Relaxed surfaces of Rh2Mo3O12 (R-3)

Miller indices refer to the conventional cell with roughly a = 8.8 Å, c = 24.0 Å. A slab's termination, or an adsorbate's site, needn't be the most stable one. Unless it was free, the lattice is the bulk crystal's, which may come from another functional.

A (01-12) slab with H2O added as an adsorbate (2 H, 12 Mo, 49 O and 8 Rh atoms), relaxed in r2SCAN with the first 20 atoms held:
71
Lattice="9.1554 0 0 0 9.4826 0 0 0 27.8339" pbc="T T F"
O 7.829 7.139 6.16
O 4.971 1.424 6.328
O 7.602 1.902 7.265
O 8.152 4.626 7.452
Mo 5.933 1.409 7.715
Mo 7.777 6.374 7.664
Rh 9.061 2.98 7.987
O 3.319 6.232 8.149
O 0.892 1.281 8.236
O 3.084 8.998 8.24
O 6.122 6.475 8.34
Rh 4.612 7.729 8.275
O 5.928 9.219 8.433
O 1.501 4.073 8.479
O 8.976 7.201 8.741
O 5.26 2.537 8.927
Mo 2.008 0.432 9.303
Mo 2.545 5.183 9.359
O 8.554 2.904 9.834
O 4.579 7.731 10.175
O 2.945 1.609 10.233
O 3.747 4.333 10.322
O 1.63 6.133 10.549
O 1.154 8.877 10.463
Rh 0.023 7.262 10.708
Rh 4.569 2.608 10.77
O 8.084 5.61 10.848
O 7.495 8.341 10.843
O 5.484 0.898 11.211
Mo 7.908 3.889 11.196
Mo 5.799 8.646 11.188
O 6.188 3.579 11.4
O 3.77 2.771 12.573
O 8.844 3.453 12.623
O 0.294 7.303 12.715
O 5.382 8.003 12.756
O 2.971 7.198 13.903
O 3.689 0.393 14.127
Mo 3.342 2.119 14.133
Mo 1.256 6.855 14.126
O 1.12 5.117 14.449
O 1.636 2.384 14.477
Rh 9.133 3.499 14.617
Rh 4.583 8.155 14.556
O 7.556 4.671 14.79
O 7.957 1.909 14.857
O 5.388 6.419 15.007
O 6.219 9.134 15.103
O 4.526 3.05 15.17
O 0.636 7.759 15.524
Mo 7.144 0.845 16.018
Mo 6.603 5.589 15.973
O 3.882 8.234 16.402
O 0.195 3.555 16.584
O 7.606 6.716 16.877
O 3.208 1.545 16.951
O 8.295 0.027 17.073
O 6.049 1.745 17.083
Rh 4.536 3.03 17.07
O 3.032 4.297 17.073
O 5.847 4.511 17.174
Rh 0.047 7.779 17.408
Mo 3.219 9.344 17.629
Mo 1.357 4.364 17.699
O 0.947 6.099 17.942
O 1.554 8.856 18.099
O 4.19 9.301 19.016
O 1.267 3.573 19.196
O 8.61 7.823 19.388
H 9.008 7.01 19.74
H 9.145 8.549 19.75

A (01-12) slab with H2O added as an adsorbate (2 H, 12 Mo, 49 O and 8 Rh atoms), relaxed in r2SCAN with the first 20 atoms held:
71
Lattice="9.1554 0 0 0 9.4826 0 0 0 27.8339" pbc="T T F"
O 7.829 7.139 6.16
O 4.971 1.424 6.328
O 7.602 1.902 7.265
O 8.152 4.626 7.452
Mo 5.933 1.409 7.715
Mo 7.777 6.374 7.664
Rh 9.061 2.98 7.987
O 3.319 6.232 8.149
O 0.892 1.281 8.236
O 3.084 8.998 8.24
O 6.122 6.475 8.34
Rh 4.612 7.729 8.275
O 5.928 9.219 8.433
O 1.501 4.073 8.479
O 8.976 7.201 8.741
O 5.26 2.537 8.927
Mo 2.008 0.432 9.303
Mo 2.545 5.183 9.359
O 8.554 2.904 9.834
O 4.579 7.731 10.175
O 2.944 1.612 10.226
O 3.751 4.335 10.317
O 1.633 6.14 10.547
O 1.146 8.881 10.463
Rh 0.022 7.262 10.708
Rh 4.567 2.608 10.765
O 8.093 5.602 10.861
O 7.478 8.323 10.874
O 5.472 0.891 11.218
Mo 7.91 3.881 11.207
Mo 5.78 8.638 11.212
O 6.189 3.577 11.396
O 3.739 2.782 12.545
O 8.822 3.45 12.654
O 0.314 7.315 12.708
O 5.322 7.994 12.773
O 2.924 7.258 14.046
O 3.708 0.427 14.145
Mo 3.356 2.16 14.128
Mo 1.212 6.887 14.159
O 1.647 2.434 14.486
O 1.095 5.153 14.476
Rh 4.59 8.192 14.6
Rh 9.132 3.523 14.654
O 7.564 4.712 14.827
O 7.968 1.94 14.959
O 6.262 9.148 15.049
O 4.547 3.064 15.131
O 5.383 6.45 15.068
O 0.476 7.825 15.513
Mo 6.583 5.586 16.021
Mo 7.1 0.853 16.056
O 3.981 8.343 16.485
O 0.224 3.597 16.623
O 3.077 1.616 16.888
O 3.047 4.412 16.929
O 7.581 6.692 16.975
O 8.196 0.001 17.149
O 5.928 1.679 17.094
Rh 4.472 3.042 17.089
O 5.843 4.472 17.182
Rh 0.033 7.786 17.377
Mo 3.177 9.453 17.627
Mo 1.429 4.435 17.666
O 0.982 6.153 17.913
O 1.53 8.878 18.013
O 4.067 0.114 19.08
O 4.301 2.94 19.168
O 1.563 3.631 19.174
H 4.407 1.993 19.398
H 3.366 3.157 19.386

A (01-12) slab with NH3 added as an adsorbate (3 H, 12 Mo, 1 N, 48 O and 8 Rh atoms), relaxed in r2SCAN with the first 20 atoms held:
72
Lattice="9.1554 0 0 0 9.4826 0 0 0 27.8339" pbc="T T F"
O 7.829 7.139 6.16
O 4.971 1.424 6.328
O 7.602 1.902 7.265
O 8.152 4.626 7.452
Mo 5.933 1.409 7.715
Mo 7.777 6.374 7.664
Rh 9.061 2.98 7.987
O 3.319 6.232 8.149
O 0.892 1.281 8.236
O 3.084 8.998 8.24
O 6.122 6.475 8.34
Rh 4.612 7.729 8.275
O 5.928 9.219 8.433
O 1.501 4.073 8.479
O 8.976 7.201 8.741
O 5.26 2.537 8.927
Mo 2.008 0.432 9.303
Mo 2.545 5.183 9.359
O 8.554 2.904 9.834
O 4.579 7.731 10.175
O 2.943 1.614 10.224
O 3.753 4.337 10.315
O 1.631 6.137 10.549
O 1.148 8.879 10.463
Rh 0.021 7.261 10.708
Rh 4.566 2.61 10.765
O 8.091 5.601 10.86
O 7.481 8.328 10.866
O 5.47 0.892 11.216
Mo 7.911 3.88 11.207
Mo 5.783 8.641 11.207
O 6.19 3.574 11.399
O 3.725 2.786 12.539
O 8.83 3.447 12.65
O 0.301 7.305 12.713
O 5.341 7.999 12.773
O 2.931 7.222 13.989
O 3.677 0.406 14.132
Mo 3.342 2.144 14.117
Mo 1.216 6.877 14.153
O 1.64 2.424 14.514
O 1.072 5.148 14.492
Rh 4.569 8.177 14.587
Rh 9.12 3.507 14.652
O 7.526 4.668 14.811
O 7.967 1.913 14.929
O 5.366 6.432 15.05
O 6.217 9.149 15.093
O 4.506 3.009 15.155
O 0.531 7.837 15.518
Mo 6.571 5.574 16
Mo 7.107 0.849 16.057
O 3.898 8.292 16.447
O 0.183 3.573 16.623
O 7.589 6.696 16.906
O 3.119 1.571 17.034
O 3.02 4.345 17.035
O 5.989 1.709 17.126
O 8.224 9.482 17.131
Rh 4.489 3.024 17.151
O 5.831 4.494 17.203
Rh 0.04 7.774 17.37
Mo 1.37 4.398 17.701
Mo 3.179 9.37 17.673
O 0.948 6.128 17.926
O 1.52 8.832 18.093
O 4.128 9.387 19.091
N 4.427 2.963 19.2
O 1.4 3.621 19.222
H 4.617 2.006 19.499
H 3.492 3.221 19.524
H 5.113 3.589 19.61

A (01-12) slab with NH3 added as an adsorbate (3 H, 12 Mo, 1 N, 48 O and 8 Rh atoms), relaxed in r2SCAN with the first 20 atoms held:
72
Lattice="9.1554 0 0 0 9.4826 0 0 0 27.8339" pbc="T T F"
O 7.829 7.139 6.16
O 4.971 1.424 6.328
O 7.602 1.902 7.265
O 8.152 4.626 7.452
Mo 5.933 1.409 7.715
Mo 7.777 6.374 7.664
Rh 9.061 2.98 7.987
O 3.319 6.232 8.149
O 0.892 1.281 8.236
O 3.084 8.998 8.24
O 6.122 6.475 8.34
Rh 4.612 7.729 8.275
O 5.928 9.219 8.433
O 1.501 4.073 8.479
O 8.976 7.201 8.741
O 5.26 2.537 8.927
Mo 2.008 0.432 9.303
Mo 2.545 5.183 9.359
O 8.554 2.904 9.834
O 4.579 7.731 10.175
O 2.944 1.61 10.234
O 3.748 4.334 10.321
O 1.156 8.875 10.463
O 1.629 6.129 10.55
Rh 0.023 7.26 10.709
Rh 4.568 2.61 10.77
O 8.081 5.612 10.844
O 7.501 8.347 10.834
O 5.483 0.9 11.211
Mo 7.906 3.891 11.193
Mo 5.804 8.649 11.18
O 6.186 3.582 11.398
O 3.766 2.784 12.572
O 8.84 3.454 12.621
O 0.284 7.285 12.719
O 5.399 8 12.748
O 2.982 7.185 13.854
O 3.69 0.389 14.111
Mo 3.325 2.11 14.119
Mo 1.271 6.826 14.113
O 1.153 5.08 14.423
O 1.615 2.347 14.473
Rh 4.574 8.146 14.535
Rh 9.132 3.49 14.612
O 7.579 4.694 14.802
O 7.926 1.919 14.852
O 5.372 6.404 14.983
O 6.202 9.129 15.119
O 4.473 3.019 15.206
O 0.681 7.696 15.531
Mo 7.137 0.843 16.016
Mo 6.585 5.591 15.964
O 3.83 8.222 16.358
O 0.197 3.521 16.579
O 7.544 6.745 16.889
O 8.302 0.032 17.064
O 3.211 1.509 17.075
O 6.046 1.732 17.099
Rh 4.521 3.007 17.106
O 3.014 4.272 17.155
O 5.827 4.501 17.151
Rh 0.014 7.765 17.438
Mo 1.318 4.336 17.731
Mo 3.222 9.276 17.657
O 0.879 6.06 17.952
O 1.564 8.791 18.137
O 4.252 9.136 19.005
O 1.173 3.545 19.227
N 8.454 7.876 19.334
H 7.458 8.08 19.348
H 8.629 6.993 19.805
H 8.959 8.617 19.812

A (01-12) slab (12 Mo, 48 O and 8 Rh atoms), relaxed in r2SCAN with the first 20 atoms held:
68
Lattice="9.1554 0 0 0 9.4826 0 0 0 27.8339" pbc="T T F"
O 7.829 7.139 6.16
O 4.971 1.424 6.328
O 7.602 1.902 7.265
O 8.152 4.626 7.452
Mo 5.933 1.409 7.715
Mo 7.777 6.374 7.664
Rh 9.061 2.98 7.987
O 3.319 6.232 8.149
O 0.892 1.281 8.236
O 3.084 8.998 8.24
O 6.122 6.475 8.34
Rh 4.612 7.729 8.275
O 5.928 9.219 8.433
O 1.501 4.073 8.479
O 8.976 7.201 8.741
O 5.26 2.537 8.927
Mo 2.008 0.432 9.303
Mo 2.545 5.183 9.359
O 8.554 2.904 9.834
O 4.579 7.731 10.175
O 2.945 1.608 10.234
O 3.744 4.332 10.324
O 1.631 6.134 10.548
O 1.153 8.877 10.462
Rh 0.024 7.262 10.705
Rh 4.569 2.608 10.772
O 8.083 5.611 10.846
O 7.495 8.339 10.846
O 5.487 0.899 11.21
Mo 7.907 3.89 11.196
Mo 5.798 8.647 11.188
O 6.187 3.58 11.4
O 3.774 2.764 12.577
O 8.841 3.462 12.625
O 0.307 7.308 12.706
O 5.369 8.005 12.753
O 2.956 7.206 13.947
O 3.682 0.397 14.13
Mo 3.349 2.127 14.144
Mo 1.239 6.879 14.137
O 1.646 2.419 14.476
O 1.081 5.154 14.483
Rh 9.129 3.51 14.626
Rh 4.587 8.165 14.563
O 7.538 4.659 14.794
O 7.988 1.904 14.866
O 5.399 6.434 15.01
O 6.225 9.149 15.086
O 4.555 3.062 15.155
O 0.573 7.856 15.496
Mo 7.142 0.855 16.021
Mo 6.603 5.595 15.98
O 3.912 8.249 16.414
O 0.186 3.562 16.589
O 3.209 1.564 16.889
O 7.628 6.716 16.87
O 3.032 4.311 17.009
O 8.263 0.021 17.096
O 6.049 1.763 17.074
Rh 4.534 3.047 17.055
O 5.838 4.533 17.182
Rh 0.079 7.796 17.347
Mo 3.218 9.376 17.614
Mo 1.371 4.4 17.672
O 0.979 6.145 17.88
O 1.55 8.869 18.052
O 4.167 9.374 19.01
O 1.313 3.634 19.176
